Relaxed structures: Fm-3m CaS(100) on Fd-3m C(100)

2 cells of CaS(100) on 5 of C(100), with [010] along [01-3]; the film is strained by −1.0% and −1.0% in the plane and +0.6% along its normal. The learned potential PET-MAD placed the film on the substrate, for up to three pairs of terminations. DFT then relaxed up to 6 Å on each side of the interface, with the rest of the substrate held and the rest of the film rigid, and the same atoms of each slab alone.

The strained slab of Fm-3m CaS(100) alone (14 Ca and 14 S atoms), relaxed in r2SCAN+rVV10:
28
Lattice="2.5165 5.0329 0 -5.0329 2.5165 0 0 0 30.24" pbc="T T F"
S -1.616 2.451 6.542
S -2.874 6.225 6.542
Ca -4.132 3.709 6.636
Ca -0.358 4.967 6.636
Ca -1.617 2.452 9.402
S -4.133 3.71 9.423
S -0.359 4.969 9.423
Ca -2.875 6.227 9.402
S -1.618 2.454 12.261
Ca -4.134 3.712 12.261
Ca -0.36 4.97 12.261
S -2.876 6.229 12.261
Ca -1.618 2.454 15.12
S -4.134 3.712 15.12
S -0.36 4.97 15.12
Ca -2.876 6.229 15.12
S -1.618 2.454 17.979
Ca -4.134 3.712 17.979
Ca -0.36 4.97 17.979
S -2.876 6.229 17.979
Ca -1.616 2.451 20.845
S -4.133 3.71 20.811
S -0.359 4.969 20.811
Ca -2.874 6.226 20.845
Ca -4.13 3.708 23.614
Ca -0.355 4.966 23.614
S -1.614 2.45 23.697
S -2.872 6.225 23.697
